Relaxed structures from a DFT study of the reaction O-H* + O-Hf(OMe)3* → (O)2Hf(OMe)2* + MeOH (later ligand exchange; following O-H* + Hf(OMe)4 → O-Hf(OMe)3* + MeOH; the grafted Hf is bonded to one O and two OH of the surface) on amorphous SiO2 with 4.1 OH per nm²

They can include metastable forms and reference structures, such as a clean host or a free molecule. Learned potentials proposed many of the starting structures, and made any amorphous part.

A slab (C3H20HfO63Si29), relaxed in r2SCAN+rVV10 with the first 34 atoms held:
116
Lattice="12.0481 0 0 -0.1842 12.0409 0 0 0 27.5" pbc="T T F"
H 6.495 8.504 6
H 1.397 2.37 6.221
H 5.891 4.253 6.189
H 11.44 11.547 6.235
O 0.269 11.591 6.618
O 0.771 2.226 6.933
O 8.161 3.645 7.092
H 10.633 4.226 7.212
Si 6.606 3.958 7.436
Si 6.571 8.685 7.449
Si 0.771 0.764 7.654
O 7.192 10.182 7.743
H 2.94 4.14 7.884
Si 9.444 3.98 8.027
O 5.941 2.668 8.148
O 7.549 7.546 8.092
O 5.076 8.57 8.086
O 2.237 0.405 8.21
O 6.488 5.182 8.481
O 9.145 0.083 8.704
O 11.695 0.874 8.784
O 9.067 5.368 8.81
O 3.884 10.753 8.875
O 9.703 2.679 8.951
Si 7.654 6.183 8.968
Si 7.948 10.878 9
Si 3.326 0.06 9.347
Si 10.2 1.178 9.301
Si 4.285 9.267 9.312
O 8.806 9.659 9.647
O 2.968 8.441 9.835
O 6.863 11.426 10.101
O 5.329 9.28 10.562
O 2.308 11.819 10.685
Si 3.017 4.296 9.328
O 3.028 5.893 9.449
O 4.471 1.164 9.66
Si 5.363 2.515 9.663
O 4.383 3.745 9.989
O 1.809 3.599 10.157
O 7.328 6.407 10.542
Si 2.858 7.017 10.564
O 6.533 2.631 10.79
O 10.354 1.092 10.9
Si 9.187 9.47 11.222
O 1.409 6.774 11.255
O 11.731 3.272 11.544
O 10.67 9.99 11.526
O 4.131 7.031 11.579
Si 1.297 3.304 11.667
O 8.996 7.955 11.717
Si 7.106 11.499 11.706
O 9.049 3.191 11.752
Si 10.451 2.361 11.909
Si 4.962 8.402 11.912
O 7.975 0.872 12.011
Si 7.619 2.443 11.976
Si 7.654 7.073 11.977
Si 2.005 0.275 12.141
O 8.166 10.361 12.107
O 1.946 1.91 12.218
O 0.33 11.772 12.359
O 6.407 7.999 12.483
O 1.681 4.565 12.65
Si 1.173 6.117 12.721
O 5.864 11.371 12.738
Si 11.433 10.566 12.829
O 3.983 9.263 12.859
O 7.919 6.061 13.204
O 11.696 6.153 13.295
O 2.749 11.609 13.272
O 10.703 1.833 13.402
O 0.236 9.302 13.375
O 7.132 2.767 13.487
O 1.964 7.156 13.698
O 10.413 11.224 13.922
Si 3.367 10.272 13.964
Si 1.176 8.429 14.371
Si 5.935 11.333 14.39
Si 10.328 0.698 14.496
H 8.026 10.57 14.634
O 9.69 7.202 14.744
O 8.738 0.893 14.765
Si 7.426 1.852 14.818
Si 8.191 6.518 14.765
Si 11.164 6.599 14.781
O 2.294 9.467 14.889
O 7.125 10.339 14.888
O 4.561 10.715 14.942
O 6.217 0.791 14.968
H 7.085 8.496 15.08
O 7.112 7.559 15.331
O 0.154 7.695 15.409
O 8.242 5.249 15.739
O 11.067 5.228 15.7
O 11.192 0.899 15.828
H 7.403 3.793 15.821
H 11.83 4.654 15.83
O 7.515 2.85 16.08
H 11.021 1.735 16.327
O 10.71 3.089 17.328
Hf 9.386 4.614 17.3
O 10.113 6.144 18.193
H -0.004 1.99 18.46
C 11.064 2.464 18.56
O 8.163 4.063 18.641
H 6.686 2.644 18.701
H 10.331 1.698 18.827
H 9.396 7.887 19.011
C 7.116 3.437 19.32
C 9.974 7.003 19.294
H 11.118 3.193 19.375
H 6.332 4.162 19.556
H 10.961 7.329 19.635
H 9.462 6.5 20.121
H 7.478 3.001 20.256

A slab (C3H20HfO63Si29), relaxed in r2SCAN+rVV10 with the first 34 atoms held:
116
Lattice="12.0481 0 0 -0.1842 12.0409 0 0 0 27.5" pbc="T T F"
H 6.495 8.504 6
H 1.397 2.37 6.221
H 5.891 4.253 6.189
H 11.44 11.547 6.235
O 0.269 11.591 6.618
O 0.771 2.226 6.933
O 8.161 3.645 7.092
H 10.633 4.226 7.212
Si 6.606 3.958 7.436
Si 6.571 8.685 7.449
Si 0.771 0.764 7.654
O 7.192 10.182 7.743
H 2.94 4.14 7.884
Si 9.444 3.98 8.027
O 5.941 2.668 8.148
O 7.549 7.546 8.092
O 5.076 8.57 8.086
O 2.237 0.405 8.21
O 6.488 5.182 8.481
O 9.145 0.083 8.704
O 11.695 0.874 8.784
O 9.067 5.368 8.81
O 3.884 10.753 8.875
O 9.703 2.679 8.951
Si 7.654 6.183 8.968
Si 7.948 10.878 9
Si 3.326 0.06 9.347
Si 10.2 1.178 9.301
Si 4.285 9.267 9.312
O 8.806 9.659 9.647
O 2.968 8.441 9.835
O 6.863 11.426 10.101
O 5.329 9.28 10.562
O 2.308 11.819 10.685
Si 3.017 4.296 9.328
O 3.029 5.893 9.449
O 4.471 1.164 9.66
Si 5.362 2.515 9.664
O 4.383 3.745 9.989
O 1.809 3.599 10.157
O 7.327 6.407 10.542
Si 2.858 7.017 10.563
O 6.533 2.632 10.791
O 10.355 1.092 10.9
Si 9.186 9.47 11.222
O 1.409 6.773 11.254
O 11.731 3.272 11.545
O 10.671 9.988 11.527
O 4.131 7.031 11.579
Si 1.297 3.304 11.667
O 8.995 7.955 11.717
Si 7.106 11.499 11.706
O 9.05 3.191 11.752
Si 10.452 2.361 11.909
Si 4.963 8.402 11.911
O 7.975 0.872 12.011
Si 7.62 2.443 11.976
Si 7.654 7.073 11.976
Si 2.004 0.274 12.141
O 8.166 10.362 12.106
O 1.945 1.909 12.218
O 0.331 11.77 12.359
O 6.407 7.999 12.483
O 1.682 4.565 12.65
Si 1.173 6.117 12.719
O 5.864 11.372 12.739
Si 11.432 10.564 12.829
O 3.984 9.263 12.86
O 7.919 6.06 13.202
O 11.697 6.153 13.294
O 2.748 11.609 13.272
O 10.703 1.833 13.402
O 0.235 9.301 13.378
O 7.136 2.767 13.488
O 1.964 7.155 13.698
O 10.413 11.224 13.921
Si 3.367 10.272 13.964
Si 1.176 8.427 14.372
Si 5.935 11.335 14.391
Si 10.33 0.697 14.497
O 9.691 7.201 14.742
H 8.027 10.583 14.658
O 8.74 0.892 14.768
Si 7.429 1.853 14.819
Si 8.191 6.519 14.762
Si 11.163 6.597 14.779
O 2.294 9.466 14.889
O 7.123 10.341 14.892
O 4.56 10.717 14.942
O 6.218 0.793 14.97
H 7.087 8.499 15.077
O 7.114 7.562 15.328
O 0.155 7.691 15.41
O 8.239 5.249 15.736
O 11.065 5.223 15.696
O 11.196 0.897 15.827
H 7.405 3.796 15.817
H 11.832 4.657 15.836
O 7.521 2.853 16.08
H 11.022 1.731 16.328
O 10.707 3.079 17.324
Hf 9.387 4.607 17.291
O 10.127 6.134 18.182
H -0.001 2.002 18.469
C 11.061 2.463 18.56
O 8.167 4.073 18.642
H 6.596 2.757 18.659
H 10.336 1.687 18.824
H 9.491 7.895 19.026
C 7.122 3.447 19.325
C 9.962 6.951 19.312
H 11.099 3.195 19.374
H 6.412 4.193 19.694
H 10.936 7.17 19.755
H 9.333 6.459 20.062
H 7.511 2.887 20.18

A slab (C3H20HfO63Si29), relaxed in r2SCAN+rVV10 with the first 34 atoms held:
116
Lattice="12.0481 0 0 -0.1842 12.0409 0 0 0 27.5" pbc="T T F"
H 6.495 8.504 6
H 1.397 2.37 6.221
H 5.891 4.253 6.189
H 11.44 11.547 6.236
O 0.269 11.59 6.618
O 0.771 2.226 6.933
O 8.161 3.645 7.092
H 10.634 4.226 7.212
Si 6.606 3.958 7.436
Si 6.571 8.685 7.449
Si 0.771 0.764 7.654
O 7.192 10.182 7.744
H 2.94 4.14 7.884
Si 9.444 3.98 8.027
O 5.941 2.668 8.148
O 7.549 7.546 8.092
O 5.076 8.57 8.086
O 2.237 0.405 8.21
O 6.488 5.182 8.481
O 9.145 0.083 8.704
O 11.695 0.874 8.784
O 9.067 5.368 8.81
O 3.884 10.753 8.875
O 9.703 2.679 8.951
Si 7.654 6.183 8.968
Si 7.948 10.878 9
Si 3.326 0.06 9.346
Si 10.2 1.178 9.301
Si 4.285 9.267 9.312
O 8.806 9.659 9.647
O 2.968 8.441 9.835
O 6.863 11.426 10.101
O 5.329 9.28 10.562
O 2.308 11.819 10.685
Si 3.015 4.296 9.331
O 3.021 5.892 9.458
O 4.472 1.163 9.661
Si 5.367 2.514 9.67
O 4.382 3.743 9.99
O 1.803 3.602 10.159
O 7.316 6.42 10.535
Si 2.856 7.019 10.572
O 6.529 2.622 10.812
O 10.348 1.09 10.902
Si 9.201 9.469 11.212
O 1.414 6.783 11.278
O 10.692 9.983 11.481
O 11.726 3.267 11.557
O 4.137 7.03 11.579
Si 1.292 3.312 11.672
O 9.001 7.956 11.711
Si 7.111 11.487 11.705
O 9.045 3.175 11.779
Si 10.451 2.35 11.925
Si 4.962 8.403 11.912
O 7.963 0.859 12.043
Si 7.611 2.433 12.011
Si 7.654 7.083 11.962
Si 2.007 0.283 12.139
O 8.184 10.358 12.1
O 1.953 1.918 12.216
O 0.331 11.788 12.363
O 6.409 8 12.493
O 1.682 4.571 12.654
Si 1.173 6.124 12.746
O 5.869 11.319 12.73
O 3.97 9.261 12.85
Si 11.431 10.567 12.793
O 7.936 6.047 13.164
O 11.703 6.172 13.326
O 0.254 9.317 13.336
O 2.762 11.628 13.27
O 10.718 1.812 13.414
O 7.136 2.76 13.525
O 1.965 7.167 13.724
O 10.355 11.2 13.846
Si 3.37 10.281 13.955
Si 1.175 8.459 14.361
Si 5.957 11.278 14.38
Si 10.319 0.658 14.483
H 8.02 10.41 14.536
H 2.972 3.043 14.559
Si 8.253 6.457 14.717
O 9.705 7.201 14.733
O 8.766 0.951 14.835
Si 11.2 6.613 14.831
Si 7.4 1.851 14.873
O 2.289 9.498 14.884
O 7.128 10.258 14.871
O 4.571 10.688 14.938
O 6.238 0.731 14.954
H 7.015 8.302 15.147
H 2.474 1.585 15.448
O 7.116 7.367 15.384
O 0.144 7.782 15.416
C 2.735 2.642 15.546
O 8.4 5.098 15.611
O 11.269 0.702 15.776
O 11.219 5.331 15.806
H 9.325 4.925 15.852
H 7.571 3.705 16.048
O 1.652 3.352 16.099
H 3.614 2.735 16.188
O 7.313 2.77 16.18
H 11.168 1.446 16.405
Hf 0.196 4.136 17.015
O 10.963 2.761 17.512
H 9.021 2.316 18.033
C 10.027 2.252 18.451
O 0.738 5.122 18.541
H 10.26 1.206 18.662
H 1.456 6.925 19.206
H 10.073 2.821 19.382
C 1.376 5.885 19.529
H 2.379 5.497 19.722
H 0.798 5.847 20.455

A slab (C3H20HfO63Si29), relaxed in r2SCAN+rVV10 with the first 34 atoms held:
116
Lattice="12.0481 0 0 -0.1842 12.0409 0 0 0 27.5" pbc="T T F"
H 6.495 8.504 6
H 1.397 2.37 6.221
H 5.891 4.253 6.189
H 11.44 11.547 6.235
O 0.269 11.591 6.618
O 0.771 2.226 6.933
O 8.161 3.645 7.092
H 10.633 4.226 7.212
Si 6.606 3.958 7.436
Si 6.571 8.685 7.449
Si 0.771 0.764 7.654
O 7.192 10.182 7.743
H 2.94 4.14 7.884
Si 9.444 3.98 8.027
O 5.941 2.668 8.148
O 7.549 7.546 8.092
O 5.076 8.57 8.086
O 2.237 0.405 8.21
O 6.488 5.182 8.481
O 9.145 0.083 8.704
O 11.695 0.874 8.784
O 9.067 5.368 8.81
O 3.884 10.753 8.875
O 9.703 2.679 8.951
Si 7.654 6.183 8.968
Si 7.948 10.878 9
Si 3.326 0.06 9.347
Si 10.2 1.178 9.301
Si 4.285 9.267 9.312
O 8.806 9.659 9.647
O 2.968 8.441 9.835
O 6.863 11.426 10.101
O 5.329 9.28 10.562
O 2.308 11.819 10.685
Si 3.017 4.296 9.328
O 3.028 5.892 9.449
O 4.471 1.164 9.66
Si 5.363 2.515 9.663
O 4.384 3.746 9.989
O 1.81 3.598 10.157
O 7.328 6.407 10.542
Si 2.858 7.017 10.563
O 6.533 2.631 10.79
O 10.354 1.091 10.9
Si 9.186 9.47 11.222
O 1.409 6.773 11.255
O 11.731 3.272 11.544
O 10.67 9.988 11.527
O 4.131 7.031 11.579
Si 1.297 3.303 11.667
O 8.995 7.955 11.717
Si 7.106 11.499 11.706
O 9.05 3.191 11.751
Si 10.452 2.361 11.909
Si 4.962 8.401 11.911
O 7.975 0.872 12.013
Si 7.62 2.443 11.976
Si 7.654 7.073 11.976
Si 2.004 0.273 12.141
O 8.166 10.362 12.106
O 1.945 1.908 12.219
O 0.33 11.77 12.359
O 6.407 7.999 12.482
O 1.682 4.564 12.649
Si 1.173 6.116 12.72
O 5.863 11.372 12.738
Si 11.432 10.564 12.829
O 3.984 9.262 12.86
O 7.919 6.061 13.203
O 11.697 6.151 13.296
O 2.747 11.608 13.272
O 10.704 1.833 13.402
O 0.233 9.301 13.379
O 7.135 2.768 13.487
O 1.964 7.155 13.698
O 10.411 11.225 13.921
Si 3.367 10.271 13.965
Si 1.176 8.427 14.372
Si 5.935 11.335 14.39
Si 10.33 0.698 14.497
H 8.027 10.579 14.649
O 9.691 7.202 14.742
O 8.741 0.896 14.77
Si 7.428 1.854 14.819
Si 8.191 6.521 14.763
Si 11.163 6.597 14.781
O 2.294 9.465 14.89
O 7.124 10.342 14.89
O 4.56 10.718 14.942
O 6.218 0.794 14.968
H 7.086 8.501 15.075
O 7.114 7.565 15.327
O 0.156 7.69 15.411
O 11.062 5.223 15.699
O 8.238 5.253 15.738
O 11.198 0.895 15.826
H 7.398 3.797 15.817
H 11.829 4.658 15.843
O 7.517 2.855 16.08
H 11.025 1.729 16.328
O 10.702 3.078 17.326
Hf 9.38 4.605 17.294
O 10.12 6.127 18.19
H 0.003 2.028 18.488
C 11.05 2.459 18.563
H 6.578 2.765 18.648
O 8.155 4.073 18.641
H 10.343 1.66 18.805
H 9.52 7.91 19.016
C 7.098 3.458 19.315
C 9.956 6.953 19.314
H 11.05 3.183 19.386
H 6.385 4.208 19.67
H 10.928 7.145 19.775
H 9.299 6.483 20.054
H 7.474 2.902 20.179

A slab (C3H20HfO63Si29), relaxed in r2SCAN+rVV10 with the first 34 atoms held:
116
Lattice="12.0481 0 0 -0.1842 12.0409 0 0 0 27.5" pbc="T T F"
H 6.495 8.504 6
H 1.397 2.37 6.221
H 5.891 4.253 6.189
H 11.44 11.547 6.235
O 0.269 11.591 6.618
O 0.771 2.226 6.933
O 8.161 3.645 7.092
H 10.633 4.226 7.212
Si 6.606 3.958 7.436
Si 6.571 8.685 7.449
Si 0.771 0.764 7.654
O 7.192 10.182 7.743
H 2.94 4.14 7.884
Si 9.444 3.98 8.027
O 5.941 2.668 8.148
O 7.549 7.546 8.092
O 5.076 8.57 8.086
O 2.237 0.405 8.21
O 6.488 5.182 8.481
O 9.145 0.083 8.704
O 11.695 0.874 8.784
O 9.067 5.368 8.81
O 3.884 10.753 8.875
O 9.703 2.679 8.951
Si 7.654 6.183 8.968
Si 7.948 10.878 9
Si 3.326 0.06 9.347
Si 10.2 1.178 9.301
Si 4.285 9.267 9.312
O 8.806 9.659 9.647
O 2.968 8.441 9.835
O 6.863 11.426 10.101
O 5.329 9.28 10.562
O 2.308 11.819 10.685
Si 3.017 4.296 9.328
O 3.026 5.893 9.449
O 4.47 1.164 9.66
Si 5.362 2.515 9.664
O 4.383 3.746 9.988
O 1.809 3.597 10.156
O 7.328 6.408 10.542
Si 2.857 7.017 10.563
O 6.532 2.631 10.791
O 10.354 1.092 10.9
Si 9.187 9.471 11.222
O 1.408 6.774 11.255
O 11.73 3.273 11.543
O 10.67 9.991 11.528
O 4.131 7.03 11.578
O 9.048 3.192 11.75
Si 1.296 3.304 11.666
O 8.996 7.956 11.716
Si 7.106 11.498 11.706
Si 10.45 2.363 11.908
Si 4.962 8.401 11.911
O 7.973 0.872 12.013
Si 7.619 2.443 11.977
Si 7.654 7.074 11.976
Si 2.005 0.274 12.141
O 8.167 10.362 12.106
O 1.945 1.909 12.217
O 0.331 11.77 12.362
O 6.407 7.999 12.483
O 1.683 4.565 12.648
Si 1.174 6.117 12.721
O 5.863 11.368 12.737
Si 11.431 10.566 12.832
O 3.981 9.262 12.858
O 7.921 6.06 13.202
O 11.699 6.15 13.299
O 2.75 11.61 13.271
O 10.701 1.836 13.401
O 0.23 9.301 13.381
O 7.135 2.769 13.488
O 1.964 7.157 13.698
O 10.411 11.228 13.923
Si 3.367 10.271 13.964
Si 1.176 8.429 14.372
Si 5.936 11.332 14.39
Si 10.328 0.703 14.498
O 9.693 7.197 14.745
H 8.029 10.585 14.661
O 8.739 0.899 14.772
Si 7.423 1.855 14.821
Si 8.194 6.515 14.763
Si 11.167 6.596 14.784
O 2.294 9.468 14.889
O 7.126 10.34 14.891
O 4.562 10.713 14.941
O 6.216 0.791 14.965
H 7.089 8.493 15.079
O 7.117 7.557 15.331
O 0.157 7.691 15.413
O 8.245 5.243 15.733
O 11.072 5.224 15.707
O 11.199 0.904 15.825
H 7.401 3.795 15.824
H 11.845 4.668 15.855
O 7.501 2.851 16.085
H 11.031 1.741 16.323
O 10.698 3.085 17.339
Hf 9.389 4.621 17.298
O 10.114 6.16 18.182
H 12.007 2.028 18.54
C 10.984 2.412 18.563
H 6.538 2.837 18.646
O 8.16 4.089 18.641
H 10.3 1.571 18.706
H 9.514 7.96 18.964
C 7.141 3.433 19.336
C 9.92 6.999 19.291
H 10.891 3.085 19.422
H 6.496 4.16 19.836
H 10.875 7.18 19.792
H 9.224 6.549 20.006
H 7.567 2.769 20.094

A slab (C2H16HfO62Si29), relaxed in r2SCAN+rVV10 with the first 34 atoms held:
110
Lattice="12.0481 0 0 -0.1842 12.0409 0 0 0 27.5" pbc="T T F"
H 6.495 8.504 6
H 1.397 2.37 6.221
H 5.891 4.253 6.189
H 11.44 11.547 6.235
O 0.269 11.591 6.618
O 0.771 2.226 6.933
O 8.161 3.645 7.092
H 10.633 4.226 7.212
Si 6.606 3.958 7.436
Si 6.571 8.685 7.449
Si 0.771 0.764 7.654
O 7.192 10.182 7.743
H 2.94 4.14 7.884
Si 9.444 3.98 8.027
O 5.941 2.668 8.148
O 7.549 7.546 8.092
O 5.076 8.57 8.086
O 2.237 0.405 8.21
O 6.488 5.182 8.481
O 9.145 0.083 8.704
O 11.695 0.874 8.784
O 9.067 5.368 8.81
O 3.884 10.753 8.875
O 9.703 2.679 8.951
Si 7.654 6.183 8.968
Si 7.948 10.878 9
Si 3.326 0.06 9.347
Si 10.2 1.178 9.301
Si 4.285 9.267 9.312
O 8.806 9.659 9.647
O 2.968 8.441 9.835
O 6.863 11.426 10.101
O 5.329 9.28 10.562
O 2.308 11.819 10.685
Si 3.015 4.295 9.334
O 2.998 5.889 9.483
O 4.472 1.166 9.662
Si 5.366 2.516 9.67
O 4.392 3.753 9.986
O 1.819 3.569 10.157
O 7.309 6.414 10.531
Si 2.84 7.026 10.59
O 6.529 2.623 10.821
O 10.36 1.086 10.898
Si 9.205 9.462 11.21
O 1.405 6.789 11.312
O 10.706 9.947 11.474
O 11.742 3.267 11.555
O 4.127 7.044 11.591
Si 1.311 3.3 11.675
O 9 7.95 11.696
Si 7.122 11.494 11.705
O 9.065 3.185 11.754
Si 10.468 2.352 11.909
Si 4.963 8.41 11.917
O 7.995 0.864 12.026
Si 7.639 2.435 11.989
Si 7.65 7.086 11.955
Si 2.009 0.269 12.144
O 8.19 10.361 12.099
O 1.948 1.9 12.228
O 0.337 11.753 12.353
O 6.416 8.018 12.477
O 1.71 4.558 12.643
Si 1.178 6.1 12.776
Si 11.463 10.514 12.783
O 5.888 11.386 12.752
O 4.006 9.277 12.879
O 7.915 6.064 13.164
O 0.28 9.273 13.342
O 2.756 11.611 13.275
O 10.708 1.803 13.399
O 11.718 6.102 13.382
O 7.214 2.741 13.532
O 1.98 7.137 13.75
O 10.389 11.153 13.834
Si 3.372 10.28 13.98
Si 1.183 8.417 14.394
Si 5.959 11.333 14.402
Si 10.411 0.613 14.459
H 8.03 10.485 14.549
Si 8.203 6.537 14.714
O 9.695 7.216 14.71
Si 7.536 1.812 14.842
O 8.848 0.869 14.857
Si 11.167 6.566 14.87
O 2.301 9.472 14.9
O 7.139 10.319 14.881
O 6.308 0.782 15.015
O 4.568 10.753 14.951
H 7.078 8.492 15.079
O 7.114 7.552 15.314
O 0.138 7.73 15.433
O 8.206 5.223 15.632
O 11.398 0.697 15.713
H 7.321 3.746 15.84
O 11.076 5.291 15.858
O 7.699 2.871 16.093
H 11.209 1.454 16.315
Hf 9.618 4.307 16.739
O 10.345 2.543 17.272
H 9.197 0.897 17.795
C 9.872 1.628 18.25
O 9.27 5.107 18.415
H 8.063 6.778 18.53
H 10.719 1.094 18.687
H 9.341 2.155 19.048
C 8.835 6.258 19.104
H 9.676 6.936 19.268
H 8.423 5.966 20.072

A slab (C2H16HfO62Si29), relaxed in r2SCAN+rVV10 with the first 34 atoms held:
110
Lattice="12.0481 0 0 -0.1842 12.0409 0 0 0 27.5" pbc="T T F"
H 6.495 8.504 6
H 1.397 2.37 6.221
H 5.891 4.253 6.189
H 11.44 11.547 6.235
O 0.269 11.591 6.618
O 0.771 2.226 6.933
O 8.161 3.645 7.092
H 10.633 4.226 7.212
Si 6.606 3.958 7.436
Si 6.571 8.685 7.449
Si 0.771 0.764 7.654
O 7.192 10.182 7.743
H 2.94 4.14 7.884
Si 9.444 3.98 8.027
O 5.941 2.668 8.148
O 7.549 7.546 8.092
O 5.076 8.57 8.086
O 2.237 0.405 8.21
O 6.488 5.182 8.481
O 9.145 0.083 8.704
O 11.695 0.874 8.784
O 9.067 5.368 8.81
O 3.884 10.753 8.875
O 9.703 2.679 8.951
Si 7.654 6.183 8.968
Si 7.948 10.878 9
Si 3.326 0.06 9.347
Si 10.2 1.178 9.301
Si 4.285 9.267 9.312
O 8.806 9.659 9.647
O 2.968 8.441 9.835
O 6.863 11.426 10.101
O 5.329 9.28 10.562
O 2.308 11.819 10.685
Si 3.015 4.295 9.334
O 2.997 5.889 9.483
O 4.472 1.166 9.663
Si 5.366 2.516 9.67
O 4.392 3.753 9.987
O 1.819 3.569 10.157
O 7.308 6.415 10.531
Si 2.84 7.026 10.59
O 6.528 2.622 10.822
O 10.359 1.086 10.899
Si 9.205 9.462 11.209
O 1.406 6.789 11.313
O 10.706 9.948 11.475
O 11.742 3.267 11.555
O 4.128 7.043 11.592
Si 1.311 3.299 11.674
O 9 7.949 11.696
Si 7.122 11.494 11.705
O 9.064 3.185 11.754
Si 10.467 2.352 11.908
Si 4.964 8.41 11.917
O 7.995 0.863 12.028
Si 7.639 2.434 11.989
Si 7.65 7.087 11.954
Si 2.009 0.269 12.144
O 8.19 10.36 12.1
O 1.948 1.9 12.229
O 0.337 11.754 12.353
O 6.416 8.019 12.477
O 1.71 4.558 12.644
Si 1.179 6.1 12.776
Si 11.462 10.514 12.783
O 5.888 11.384 12.752
O 4.006 9.276 12.881
O 7.914 6.063 13.163
O 0.279 9.272 13.342
O 2.755 11.61 13.275
O 10.706 1.803 13.398
O 11.718 6.101 13.382
O 7.216 2.74 13.534
O 1.979 7.136 13.752
O 10.39 11.153 13.837
Si 3.371 10.28 13.98
Si 1.182 8.417 14.393
Si 5.958 11.331 14.401
Si 10.413 0.615 14.46
H 8.03 10.482 14.55
Si 8.203 6.536 14.712
O 9.695 7.216 14.707
Si 7.537 1.81 14.843
O 8.85 0.869 14.86
Si 11.167 6.565 14.869
O 2.3 9.471 14.9
O 7.138 10.316 14.882
O 6.309 0.78 15.014
O 4.568 10.752 14.952
H 7.077 8.491 15.082
O 7.114 7.549 15.314
O 0.136 7.731 15.432
O 8.206 5.221 15.629
O 11.402 0.704 15.712
H 7.307 3.738 15.848
O 11.076 5.289 15.856
O 7.694 2.867 16.097
H 11.212 1.461 16.315
Hf 9.614 4.312 16.74
O 10.336 2.543 17.268
H 9.266 0.827 17.727
C 9.832 1.619 18.224
O 9.254 5.125 18.41
H 8.022 6.784 18.414
H 10.666 1.167 18.764
H 9.18 2.12 18.946
C 8.782 6.3 19.033
H 9.609 6.996 19.192
H 8.346 6.042 20

A slab (C2H16HfO62Si29), relaxed in r2SCAN+rVV10 with the first 34 atoms held:
110
Lattice="12.0481 0 0 -0.1842 12.0409 0 0 0 27.5" pbc="T T F"
H 6.495 8.504 6
H 1.397 2.37 6.221
H 5.891 4.253 6.189
H 11.44 11.547 6.235
O 0.269 11.591 6.618
O 0.771 2.226 6.933
O 8.161 3.645 7.092
H 10.633 4.226 7.212
Si 6.606 3.958 7.436
Si 6.571 8.685 7.449
Si 0.771 0.764 7.654
O 7.192 10.182 7.743
H 2.94 4.14 7.884
Si 9.444 3.98 8.027
O 5.941 2.668 8.148
O 7.549 7.546 8.092
O 5.076 8.57 8.086
O 2.237 0.405 8.21
O 6.488 5.182 8.481
O 9.145 0.083 8.704
O 11.695 0.874 8.784
O 9.067 5.368 8.81
O 3.884 10.753 8.875
O 9.703 2.679 8.951
Si 7.654 6.183 8.968
Si 7.948 10.878 9
Si 3.326 0.06 9.347
Si 10.2 1.178 9.301
Si 4.285 9.267 9.312
O 8.806 9.659 9.647
O 2.968 8.441 9.835
O 6.863 11.426 10.101
O 5.329 9.28 10.562
O 2.308 11.819 10.685
Si 3.015 4.295 9.334
O 2.997 5.889 9.484
O 4.472 1.166 9.663
Si 5.366 2.516 9.67
O 4.392 3.754 9.986
O 1.819 3.57 10.157
O 7.308 6.415 10.531
Si 2.84 7.026 10.591
O 6.528 2.622 10.822
O 10.36 1.087 10.898
Si 9.205 9.462 11.209
O 1.406 6.789 11.315
O 10.707 9.948 11.474
O 11.742 3.268 11.555
O 4.128 7.044 11.591
Si 1.311 3.3 11.675
O 9.001 7.95 11.695
Si 7.123 11.494 11.705
O 9.064 3.186 11.755
Si 10.467 2.353 11.909
Si 4.964 8.41 11.917
O 7.995 0.864 12.027
Si 7.638 2.435 11.99
Si 7.65 7.086 11.954
Si 2.01 0.269 12.144
O 8.191 10.361 12.099
O 1.948 1.901 12.228
O 0.338 11.754 12.354
O 6.417 8.018 12.477
O 1.711 4.558 12.645
Si 1.18 6.1 12.779
Si 11.462 10.515 12.783
O 5.889 11.384 12.752
O 4.005 9.277 12.879
O 7.916 6.062 13.161
O 0.279 9.273 13.342
O 2.758 11.612 13.275
O 10.708 1.804 13.398
O 11.721 6.098 13.389
O 7.213 2.74 13.534
O 1.98 7.138 13.753
O 10.387 11.153 13.834
Si 3.374 10.281 13.98
Si 1.183 8.42 14.394
Si 5.961 11.331 14.402
Si 10.41 0.614 14.458
H 8.031 10.477 14.539
Si 8.205 6.534 14.711
O 9.696 7.217 14.708
Si 7.535 1.812 14.845
O 8.849 0.872 14.859
Si 11.168 6.569 14.874
O 2.301 9.474 14.9
O 7.143 10.317 14.881
O 6.309 0.779 15.015
O 4.57 10.751 14.952
H 7.082 8.487 15.09
O 7.113 7.544 15.312
O 0.138 7.736 15.434
O 8.214 5.216 15.625
O 11.403 0.698 15.709
H 7.316 3.744 15.841
O 11.079 5.301 15.872
O 7.687 2.868 16.099
H 11.219 1.461 16.304
Hf 9.618 4.326 16.756
O 10.339 2.549 17.254
H 9.181 0.897 17.733
C 9.85 1.618 18.21
O 9.288 5.112 18.438
H 10.689 1.075 18.651
H 9.307 2.131 19.01
H 9.523 7.072 19.031
H 7.883 6.409 19.191
C 8.947 6.18 19.288
H 9.161 5.907 20.323
